Relaxed structures from a DFT study of the reaction WF6 → WF5* + F* (dissociative adsorption) on Mo(110), with half a layer of O in threefold hollows (2×1)

They can include metastable forms and reference structures, such as a clean host or a free molecule. Learned potentials proposed many of the starting structures, and made any amorphous part.

A slab (F6Mo64O8W), relaxed in r2SCAN+rVV10 with the first 32 atoms held:
79
Lattice="10.8912 0 0 -3.6304 10.2683 0 0 0 25" pbc="T T F"
Mo 0.908 1.284 6
Mo 3.63 1.284 6
Mo 6.353 1.284 6
Mo 9.076 1.284 6
Mo 0 3.851 6
Mo 2.723 3.851 6
Mo 5.446 3.851 6
Mo 8.168 3.851 6
Mo -0.908 6.418 6
Mo 1.815 6.418 6
Mo 4.538 6.418 6
Mo 7.261 6.418 6
Mo -1.815 8.985 6
Mo 0.908 8.985 6
Mo 3.63 8.985 6
Mo 6.353 8.985 6
Mo 0 0 8.223
Mo 2.723 0 8.223
Mo 5.446 0 8.223
Mo 8.168 0 8.223
Mo -0.908 2.567 8.223
Mo 1.815 2.567 8.223
Mo 4.538 2.567 8.223
Mo 7.261 2.567 8.223
Mo -1.815 5.134 8.223
Mo 0.908 5.134 8.223
Mo 3.63 5.134 8.223
Mo 6.353 5.134 8.223
Mo -2.723 7.701 8.223
Mo 0 7.701 8.223
Mo 2.723 7.701 8.223
Mo 5.446 7.701 8.223
Mo 3.618 1.288 10.431
Mo 9.056 1.311 10.415
Mo 2.708 3.86 10.436
Mo 8.137 3.873 10.43
Mo 7.24 6.434 10.424
Mo 0.902 8.987 10.433
Mo 6.344 9.011 10.414
Mo 0.908 1.288 10.48
Mo 6.343 1.294 10.481
Mo -0.005 3.858 10.478
Mo 5.423 3.874 10.496
Mo -0.914 6.424 10.478
Mo 1.815 6.436 10.452
Mo 4.526 6.432 10.507
Mo -1.818 8.988 10.482
Mo 3.624 8.995 10.478
Mo 5.35 0.028 12.635
Mo 10.789 0.085 12.615
Mo 4.428 2.614 12.628
Mo 9.856 2.636 12.617
Mo 8.928 5.226 12.629
Mo 8.055 7.783 12.633
Mo 8.192 0.003 12.66
Mo 1.809 2.498 12.678
Mo 7.266 2.551 12.69
Mo 0.891 5.068 12.67
Mo 3.448 5.074 12.696
Mo 6.367 5.118 12.7
Mo 0.009 7.652 12.689
Mo 2.586 7.74 12.717
Mo 5.471 7.717 12.651
Mo -0.875 10.221 12.698
O 1.305 0.887 13.804
O 6.745 0.923 13.786
O 0.382 3.449 13.793
O 5.842 3.491 13.801
O -0.514 6.021 13.795
O -1.414 8.601 13.807
O 4.143 8.706 13.793
O 4.949 6.125 13.947
F 3.393 4.581 14.805
F 2.715 6.884 14.779
W 4.298 6.164 15.809
F 6.016 6.872 16
F 5.2 4.71 16.483
F 3.985 7.78 16.634
F 3.014 5.602 17.011

A slab (F6Mo64O8W), relaxed in r2SCAN+rVV10 with the first 32 atoms held:
79
Lattice="10.8912 0 0 -3.6304 10.2683 0 0 0 25" pbc="T T F"
Mo 0.908 1.284 6
Mo 3.63 1.284 6
Mo 6.353 1.284 6
Mo 9.076 1.284 6
Mo 0 3.851 6
Mo 2.723 3.851 6
Mo 5.446 3.851 6
Mo 8.168 3.851 6
Mo -0.908 6.418 6
Mo 1.815 6.418 6
Mo 4.538 6.418 6
Mo 7.261 6.418 6
Mo -1.815 8.985 6
Mo 0.908 8.985 6
Mo 3.63 8.985 6
Mo 6.353 8.985 6
Mo 0 0 8.223
Mo 2.723 0 8.223
Mo 5.446 0 8.223
Mo 8.168 0 8.223
Mo -0.908 2.567 8.223
Mo 1.815 2.567 8.223
Mo 4.538 2.567 8.223
Mo 7.261 2.567 8.223
Mo -1.815 5.134 8.223
Mo 0.908 5.134 8.223
Mo 3.63 5.134 8.223
Mo 6.353 5.134 8.223
Mo -2.723 7.701 8.223
Mo 0 7.701 8.223
Mo 2.723 7.701 8.223
Mo 5.446 7.701 8.223
Mo 3.618 1.287 10.431
Mo 9.056 1.311 10.415
Mo 2.708 3.859 10.436
Mo 8.138 3.874 10.43
Mo 7.24 6.434 10.424
Mo 0.902 8.987 10.433
Mo 6.344 9.011 10.414
Mo 0.908 1.288 10.48
Mo 6.343 1.294 10.481
Mo -0.005 3.858 10.477
Mo 5.423 3.874 10.496
Mo -0.914 6.424 10.478
Mo 1.815 6.436 10.452
Mo 4.526 6.432 10.506
Mo -1.818 8.988 10.482
Mo 3.623 8.995 10.478
Mo 5.35 0.029 12.634
Mo 10.789 0.085 12.615
Mo 4.429 2.613 12.629
Mo 9.856 2.636 12.617
Mo 8.928 5.226 12.63
Mo 8.055 7.784 12.632
Mo 8.192 0.003 12.66
Mo 1.809 2.498 12.678
Mo 7.266 2.552 12.69
Mo 0.891 5.068 12.67
Mo 3.448 5.075 12.694
Mo 6.367 5.118 12.7
Mo 0.009 7.651 12.689
Mo 2.586 7.738 12.718
Mo 5.471 7.717 12.651
Mo -0.875 10.221 12.698
O 1.305 0.887 13.804
O 6.745 0.924 13.786
O 0.383 3.449 13.793
O 5.841 3.492 13.801
O -0.512 6.021 13.796
O -1.414 8.6 13.807
O 4.142 8.707 13.792
O 4.948 6.123 13.948
F 3.388 4.575 14.802
F 2.714 6.88 14.776
W 4.295 6.153 15.809
F 6.019 6.845 16.01
F 5.183 4.693 16.486
F 3.991 7.776 16.624
F 3.003 5.605 17.008

A slab (F6Mo64O8W), relaxed in r2SCAN+rVV10 with the first 32 atoms held:
79
Lattice="10.8912 0 0 -3.6304 10.2683 0 0 0 25" pbc="T T F"
Mo 0.908 1.284 6
Mo 3.63 1.284 6
Mo 6.353 1.284 6
Mo 9.076 1.284 6
Mo 0 3.851 6
Mo 2.723 3.851 6
Mo 5.446 3.851 6
Mo 8.168 3.851 6
Mo -0.908 6.418 6
Mo 1.815 6.418 6
Mo 4.538 6.418 6
Mo 7.261 6.418 6
Mo -1.815 8.985 6
Mo 0.908 8.985 6
Mo 3.63 8.985 6
Mo 6.353 8.985 6
Mo 0 0 8.223
Mo 2.723 0 8.223
Mo 5.446 0 8.223
Mo 8.168 0 8.223
Mo -0.908 2.567 8.223
Mo 1.815 2.567 8.223
Mo 4.538 2.567 8.223
Mo 7.261 2.567 8.223
Mo -1.815 5.134 8.223
Mo 0.908 5.134 8.223
Mo 3.63 5.134 8.223
Mo 6.353 5.134 8.223
Mo -2.723 7.701 8.223
Mo 0 7.701 8.223
Mo 2.723 7.701 8.223
Mo 5.446 7.701 8.223
Mo 3.616 1.299 10.436
Mo 9.055 1.298 10.427
Mo 2.716 3.864 10.445
Mo 8.149 3.864 10.424
Mo 1.802 6.428 10.433
Mo 7.243 6.437 10.422
Mo 0.889 8.997 10.426
Mo 6.334 9.007 10.425
Mo 0.905 1.29 10.481
Mo 6.338 1.299 10.49
Mo -0.003 3.858 10.479
Mo 5.43 3.865 10.497
Mo -0.912 6.424 10.481
Mo 4.533 6.43 10.483
Mo -1.819 8.992 10.482
Mo 3.623 8.995 10.483
Mo 5.331 0.072 12.63
Mo 10.772 0.073 12.627
Mo 9.857 2.64 12.625
Mo 8.96 5.213 12.623
Mo 2.615 7.778 12.624
Mo 8.061 7.779 12.623
Mo 1.807 2.523 12.671
Mo 7.276 2.534 12.689
Mo 4.416 2.606 12.698
Mo 0.91 5.102 12.684
Mo 6.377 5.108 12.68
Mo 3.508 5.202 12.674
Mo 0.02 7.666 12.697
Mo 5.464 7.675 12.685
Mo -0.898 10.225 12.689
Mo 4.549 10.238 12.698
O 1.303 0.903 13.8
O 6.739 0.912 13.812
O 0.391 3.474 13.789
O 5.892 3.508 13.805
O -0.517 6.043 13.804
O 4.985 6.074 13.803
O -1.424 8.606 13.807
O 4.018 8.61 13.805
F 3.728 2.496 15.021
F 2.857 4.922 15.018
F 1.602 3.081 16.392
F 5.029 4.373 16.358
W 3.32 3.721 16.454
F 3.805 2.478 17.722
F 2.857 4.966 17.729

A slab (F6Mo64O8W, net moment 0.8 μB), relaxed in r2SCAN+rVV10 with the first 32 atoms held:
79
Lattice="10.8912 0 0 -3.6304 10.2683 0 0 0 25" pbc="T T F"
Mo 0.908 1.284 6
Mo 3.63 1.284 6
Mo 6.353 1.284 6
Mo 9.076 1.284 6
Mo 0 3.851 6
Mo 2.723 3.851 6
Mo 5.446 3.851 6
Mo 8.168 3.851 6
Mo -0.908 6.418 6
Mo 1.815 6.418 6
Mo 4.538 6.418 6
Mo 7.261 6.418 6
Mo -1.815 8.985 6
Mo 0.908 8.985 6
Mo 3.63 8.985 6
Mo 6.353 8.985 6
Mo 0 0 8.223
Mo 2.723 0 8.223
Mo 5.446 0 8.223
Mo 8.168 0 8.223
Mo -0.908 2.567 8.223
Mo 1.815 2.567 8.223
Mo 4.538 2.567 8.223
Mo 7.261 2.567 8.223
Mo -1.815 5.134 8.223
Mo 0.908 5.134 8.223
Mo 3.63 5.134 8.223
Mo 6.353 5.134 8.223
Mo -2.723 7.701 8.223
Mo 0 7.701 8.223
Mo 2.723 7.701 8.223
Mo 5.446 7.701 8.223
Mo 3.617 1.3 10.44
Mo 9.053 1.296 10.423
Mo 2.719 3.861 10.45
Mo 8.15 3.865 10.422
Mo 1.803 6.426 10.434
Mo 7.244 6.438 10.421
Mo 0.889 8.997 10.425
Mo 6.335 9.007 10.423
Mo 0.906 1.289 10.48
Mo 6.334 1.303 10.491
Mo -0.001 3.856 10.478
Mo 5.429 3.868 10.499
Mo -0.908 6.423 10.483
Mo 4.535 6.433 10.478
Mo -1.818 8.992 10.481
Mo 3.621 8.994 10.482
Mo 5.33 0.073 12.63
Mo 10.769 0.072 12.625
Mo 9.852 2.635 12.616
Mo 8.961 5.214 12.621
Mo 2.617 7.78 12.62
Mo 8.061 7.775 12.621
Mo 1.805 2.518 12.67
Mo 7.274 2.533 12.686
Mo 4.419 2.594 12.726
Mo 0.915 5.103 12.688
Mo 6.377 5.105 12.678
Mo 3.511 5.198 12.673
Mo 0.022 7.665 12.697
Mo 5.465 7.674 12.682
Mo -0.901 10.219 12.688
Mo 4.548 10.237 12.695
O 1.298 0.896 13.796
O 6.741 0.91 13.81
O 0.377 3.468 13.773
O 5.909 3.51 13.812
O -0.516 6.043 13.802
O 4.991 6.076 13.799
O -1.425 8.602 13.805
O 4.018 8.609 13.801
F 3.659 2.568 14.878
F 2.722 5.04 14.869
F 1.524 3.126 16.241
F 4.908 4.496 16.212
W 3.215 3.821 16.365
F 2.715 5.057 17.647
F 3.729 2.602 17.66

A slab (F6Mo64O8W), relaxed in r2SCAN+rVV10 with the first 32 atoms held:
79
Lattice="10.8912 0 0 -3.6304 10.2683 0 0 0 25" pbc="T T F"
Mo 0.908 1.284 6
Mo 3.63 1.284 6
Mo 6.353 1.284 6
Mo 9.076 1.284 6
Mo 0 3.851 6
Mo 2.723 3.851 6
Mo 5.446 3.851 6
Mo 8.168 3.851 6
Mo -0.908 6.418 6
Mo 1.815 6.418 6
Mo 4.538 6.418 6
Mo 7.261 6.418 6
Mo -1.815 8.985 6
Mo 0.908 8.985 6
Mo 3.63 8.985 6
Mo 6.353 8.985 6
Mo 0 0 8.223
Mo 2.723 0 8.223
Mo 5.446 0 8.223
Mo 8.168 0 8.223
Mo -0.908 2.567 8.223
Mo 1.815 2.567 8.223
Mo 4.538 2.567 8.223
Mo 7.261 2.567 8.223
Mo -1.815 5.134 8.223
Mo 0.908 5.134 8.223
Mo 3.63 5.134 8.223
Mo 6.353 5.134 8.223
Mo -2.723 7.701 8.223
Mo 0 7.701 8.223
Mo 2.723 7.701 8.223
Mo 5.446 7.701 8.223
Mo 3.616 1.298 10.435
Mo 9.055 1.298 10.427
Mo 2.717 3.863 10.446
Mo 8.149 3.864 10.423
Mo 1.802 6.427 10.433
Mo 7.243 6.437 10.422
Mo 0.889 8.997 10.426
Mo 6.334 9.006 10.425
Mo 0.905 1.29 10.481
Mo 6.338 1.299 10.489
Mo -0.003 3.858 10.48
Mo 5.431 3.864 10.496
Mo -0.911 6.424 10.481
Mo 4.533 6.43 10.484
Mo -1.819 8.992 10.482
Mo 3.622 8.995 10.483
Mo 5.331 0.072 12.63
Mo 10.772 0.074 12.626
Mo 9.857 2.64 12.625
Mo 8.959 5.213 12.622
Mo 2.615 7.777 12.624
Mo 8.061 7.779 12.623
Mo 1.807 2.524 12.67
Mo 7.276 2.533 12.688
Mo 4.415 2.603 12.699
Mo 0.91 5.103 12.684
Mo 6.376 5.107 12.679
Mo 3.507 5.201 12.675
Mo 0.021 7.667 12.697
Mo 5.464 7.675 12.686
Mo -0.898 10.225 12.688
Mo 4.549 10.237 12.697
O 1.302 0.903 13.8
O 6.74 0.912 13.812
O 0.391 3.475 13.79
O 5.894 3.509 13.804
O -0.519 6.043 13.803
O 4.985 6.074 13.803
O -1.423 8.606 13.807
O 4.018 8.61 13.805
F 3.754 2.463 15.008
F 2.877 4.887 15.03
F 1.624 3.018 16.374
F 5.043 4.332 16.37
W 3.337 3.672 16.453
F 3.827 2.418 17.71
F 2.857 4.897 17.741

A slab (F6Mo64O8W, net moment 0.8 μB), relaxed in r2SCAN+rVV10 with the first 32 atoms held:
79
Lattice="10.8912 0 0 -3.6304 10.2683 0 0 0 25" pbc="T T F"
Mo 0.908 1.284 6
Mo 3.63 1.284 6
Mo 6.353 1.284 6
Mo 9.076 1.284 6
Mo 0 3.851 6
Mo 2.723 3.851 6
Mo 5.446 3.851 6
Mo 8.168 3.851 6
Mo -0.908 6.418 6
Mo 1.815 6.418 6
Mo 4.538 6.418 6
Mo 7.261 6.418 6
Mo -1.815 8.985 6
Mo 0.908 8.985 6
Mo 3.63 8.985 6
Mo 6.353 8.985 6
Mo 0 0 8.223
Mo 2.723 0 8.223
Mo 5.446 0 8.223
Mo 8.168 0 8.223
Mo -0.908 2.567 8.223
Mo 1.815 2.567 8.223
Mo 4.538 2.567 8.223
Mo 7.261 2.567 8.223
Mo -1.815 5.134 8.223
Mo 0.908 5.134 8.223
Mo 3.63 5.134 8.223
Mo 6.353 5.134 8.223
Mo -2.723 7.701 8.223
Mo 0 7.701 8.223
Mo 2.723 7.701 8.223
Mo 5.446 7.701 8.223
Mo 3.617 1.3 10.439
Mo 9.054 1.296 10.423
Mo 2.72 3.861 10.45
Mo 8.15 3.865 10.421
Mo 1.804 6.425 10.433
Mo 7.244 6.438 10.421
Mo 0.889 8.997 10.425
Mo 6.335 9.007 10.423
Mo 0.907 1.289 10.48
Mo 6.334 1.303 10.491
Mo 0 3.856 10.478
Mo 5.429 3.868 10.499
Mo -0.909 6.423 10.482
Mo 4.535 6.432 10.478
Mo -1.818 8.992 10.481
Mo 3.622 8.994 10.481
Mo 5.331 0.071 12.631
Mo 10.77 0.072 12.625
Mo 9.853 2.634 12.617
Mo 8.961 5.212 12.62
Mo 2.617 7.778 12.619
Mo 8.061 7.776 12.621
Mo 1.806 2.519 12.671
Mo 7.275 2.533 12.686
Mo 4.418 2.591 12.725
Mo 0.914 5.103 12.687
Mo 6.376 5.105 12.677
Mo 3.51 5.196 12.676
Mo 0.022 7.665 12.696
Mo 5.464 7.673 12.681
Mo -0.899 10.22 12.688
Mo 4.549 10.237 12.695
O 1.298 0.896 13.796
O 6.741 0.911 13.81
O 0.378 3.468 13.774
O 5.909 3.51 13.81
O -0.517 6.042 13.801
O 4.991 6.076 13.799
O -1.424 8.602 13.805
O 4.017 8.609 13.8
F 3.673 2.555 14.884
F 2.739 5.027 14.874
F 1.534 3.116 16.239
F 4.921 4.481 16.22
W 3.227 3.806 16.368
F 2.729 5.045 17.648
F 3.731 2.583 17.664

A slab (F6Mo64O8W), relaxed in r2SCAN+rVV10 with the first 32 atoms held:
79
Lattice="10.8912 0 0 -3.6304 10.2683 0 0 0 25" pbc="T T F"
Mo 0.908 1.284 6
Mo 3.63 1.284 6
Mo 6.353 1.284 6
Mo 9.076 1.284 6
Mo 0 3.851 6
Mo 2.723 3.851 6
Mo 5.446 3.851 6
Mo 8.168 3.851 6
Mo -0.908 6.418 6
Mo 1.815 6.418 6
Mo 4.538 6.418 6
Mo 7.261 6.418 6
Mo -1.815 8.985 6
Mo 0.908 8.985 6
Mo 3.63 8.985 6
Mo 6.353 8.985 6
Mo 0 0 8.223
Mo 2.723 0 8.223
Mo 5.446 0 8.223
Mo 8.168 0 8.223
Mo -0.908 2.567 8.223
Mo 1.815 2.567 8.223
Mo 4.538 2.567 8.223
Mo 7.261 2.567 8.223
Mo -1.815 5.134 8.223
Mo 0.908 5.134 8.223
Mo 3.63 5.134 8.223
Mo 6.353 5.134 8.223
Mo -2.723 7.701 8.223
Mo 0 7.701 8.223
Mo 2.723 7.701 8.223
Mo 5.446 7.701 8.223
Mo 3.616 1.298 10.423
Mo 9.052 1.307 10.423
Mo 2.707 3.854 10.436
Mo 8.138 3.87 10.434
Mo 1.806 6.437 10.423
Mo 7.245 6.442 10.429
Mo 0.905 8.99 10.427
Mo 6.355 9.001 10.445
Mo 0.903 1.292 10.482
Mo 6.35 1.291 10.482
Mo -0.008 3.857 10.479
Mo 5.441 3.857 10.473
Mo -0.92 6.435 10.474
Mo 4.528 6.424 10.501
Mo -1.816 8.994 10.489
Mo 3.627 9 10.472
Mo 5.353 0.032 12.612
Mo 10.796 0.115 12.624
Mo 9.865 2.635 12.625
Mo 4.427 2.653 12.63
Mo 3.508 5.126 12.567
Mo 8.921 5.243 12.602
Mo 5.436 7.671 12.619
Mo 1.82 2.511 12.696
Mo 7.26 2.549 12.696
Mo 0.887 5.073 12.661
Mo 6.385 5.147 12.714
Mo 0.007 7.672 12.658
Mo 2.609 7.738 12.682
Mo 8.072 7.771 12.737
Mo -0.862 10.246 12.677
Mo 4.56 10.245 12.685
O 1.318 0.894 13.814
O 6.74 0.919 13.787
O 0.379 3.446 13.806
O 5.8 3.516 13.812
O -0.501 6.028 13.775
O 4.09 8.634 13.789
O -1.32 8.664 13.81
F 2.701 6.176 14.211
O 5.593 6.279 14.313
F 7.579 7.6 15.008
F 7.378 5.07 15.773
W 6.27 6.55 16.008
F 5.299 8.087 16.28
F 5.066 5.535 16.946
F 7.328 6.98 17.472

A slab (F6Mo64O8W), relaxed in r2SCAN+rVV10 with the first 32 atoms held:
79
Lattice="10.8912 0 0 -3.6304 10.2683 0 0 0 25" pbc="T T F"
Mo 0.908 1.284 6
Mo 3.63 1.284 6
Mo 6.353 1.284 6
Mo 9.076 1.284 6
Mo 0 3.851 6
Mo 2.723 3.851 6
Mo 5.446 3.851 6
Mo 8.168 3.851 6
Mo -0.908 6.418 6
Mo 1.815 6.418 6
Mo 4.538 6.418 6
Mo 7.261 6.418 6
Mo -1.815 8.985 6
Mo 0.908 8.985 6
Mo 3.63 8.985 6
Mo 6.353 8.985 6
Mo 0 0 8.223
Mo 2.723 0 8.223
Mo 5.446 0 8.223
Mo 8.168 0 8.223
Mo -0.908 2.567 8.223
Mo 1.815 2.567 8.223
Mo 4.538 2.567 8.223
Mo 7.261 2.567 8.223
Mo -1.815 5.134 8.223
Mo 0.908 5.134 8.223
Mo 3.63 5.134 8.223
Mo 6.353 5.134 8.223
Mo -2.723 7.701 8.223
Mo 0 7.701 8.223
Mo 2.723 7.701 8.223
Mo 5.446 7.701 8.223
Mo 3.616 1.298 10.423
Mo 9.052 1.307 10.423
Mo 2.707 3.854 10.436
Mo 8.138 3.87 10.434
Mo 1.806 6.437 10.423
Mo 7.245 6.442 10.429
Mo 0.905 8.99 10.427
Mo 6.355 9.001 10.446
Mo 0.903 1.293 10.482
Mo 6.35 1.291 10.481
Mo -0.008 3.857 10.479
Mo 5.441 3.857 10.473
Mo -0.92 6.435 10.475
Mo 4.528 6.424 10.5
Mo -1.816 8.994 10.489
Mo 3.627 9 10.472
Mo 5.353 0.032 12.612
Mo 10.796 0.115 12.625
Mo 9.865 2.636 12.625
Mo 4.427 2.653 12.63
Mo 3.509 5.125 12.565
Mo 8.922 5.243 12.603
Mo 5.437 7.671 12.619
Mo 1.82 2.511 12.696
Mo 7.26 2.55 12.696
Mo 0.887 5.074 12.662
Mo 6.385 5.147 12.716
Mo 0.007 7.673 12.658
Mo 2.61 7.739 12.681
Mo 8.072 7.772 12.737
Mo -0.862 10.247 12.677
Mo 4.56 10.245 12.685
O 1.318 0.894 13.814
O 6.74 0.919 13.787
O 0.379 3.446 13.806
O 5.8 3.516 13.812
O -0.501 6.029 13.775
O 4.09 8.634 13.789
O -1.32 8.665 13.81
F 2.693 6.17 14.208
O 5.595 6.281 14.317
F 7.581 7.603 15.009
F 7.378 5.074 15.778
W 6.272 6.556 16.011
F 5.303 8.095 16.278
F 5.067 5.545 16.952
F 7.331 6.988 17.473

A slab (F6Mo64O8W), relaxed in r2SCAN+rVV10 with the first 32 atoms held:
79
Lattice="10.8912 0 0 -3.6304 10.2683 0 0 0 25" pbc="T T F"
Mo 0.908 1.284 6
Mo 3.63 1.284 6
Mo 6.353 1.284 6
Mo 9.076 1.284 6
Mo 0 3.851 6
Mo 2.723 3.851 6
Mo 5.446 3.851 6
Mo 8.168 3.851 6
Mo -0.908 6.418 6
Mo 1.815 6.418 6
Mo 4.538 6.418 6
Mo 7.261 6.418 6
Mo -1.815 8.985 6
Mo 0.908 8.985 6
Mo 3.63 8.985 6
Mo 6.353 8.985 6
Mo 0 0 8.223
Mo 2.723 0 8.223
Mo 5.446 0 8.223
Mo 8.168 0 8.223
Mo -0.908 2.567 8.223
Mo 1.815 2.567 8.223
Mo 4.538 2.567 8.223
Mo 7.261 2.567 8.223
Mo -1.815 5.134 8.223
Mo 0.908 5.134 8.223
Mo 3.63 5.134 8.223
Mo 6.353 5.134 8.223
Mo -2.723 7.701 8.223
Mo 0 7.701 8.223
Mo 2.723 7.701 8.223
Mo 5.446 7.701 8.223
Mo 3.613 1.291 10.432
Mo 9.05 1.305 10.435
Mo 8.149 3.864 10.414
Mo 1.804 6.421 10.431
Mo 7.256 6.438 10.412
Mo 0.899 8.998 10.446
Mo 6.333 9.004 10.417
Mo 0.898 1.285 10.477
Mo 6.332 1.314 10.497
Mo 0 3.852 10.479
Mo 2.728 3.858 10.456
Mo 5.433 3.869 10.504
Mo -0.911 6.416 10.464
Mo 4.542 6.436 10.471
Mo -1.823 8.992 10.474
Mo 3.609 8.993 10.5
Mo 10.759 0.06 12.628
Mo 9.838 2.659 12.63
Mo 8.97 5.232 12.62
Mo 2.66 7.726 12.646
Mo 8.068 7.798 12.611
Mo 5.28 0.129 12.671
Mo 1.79 2.525 12.681
Mo 4.403 2.517 12.712
Mo 7.278 2.546 12.71
Mo 0.891 5.098 12.666
Mo 6.422 5.12 12.65
Mo 3.497 5.223 12.671
Mo -0.012 7.673 12.678
Mo 5.457 7.677 12.662
Mo -0.957 10.242 12.663
Mo 4.542 10.237 12.691
O 1.261 0.897 13.803
O 6.79 0.926 13.823
O 0.379 3.466 13.79
O -0.501 6.031 13.81
O -1.417 8.621 13.797
O 4.095 8.604 13.801
O 5.851 3.496 13.92
O 5.071 6.036 13.933
F 1.474 8.644 14.126
F 3.554 2.833 14.639
F 2.816 5.195 14.757
W 4.702 4.556 15.254
F 6.457 4.994 15.762
F 4.253 5.833 16.511
F 4.771 3.291 16.599
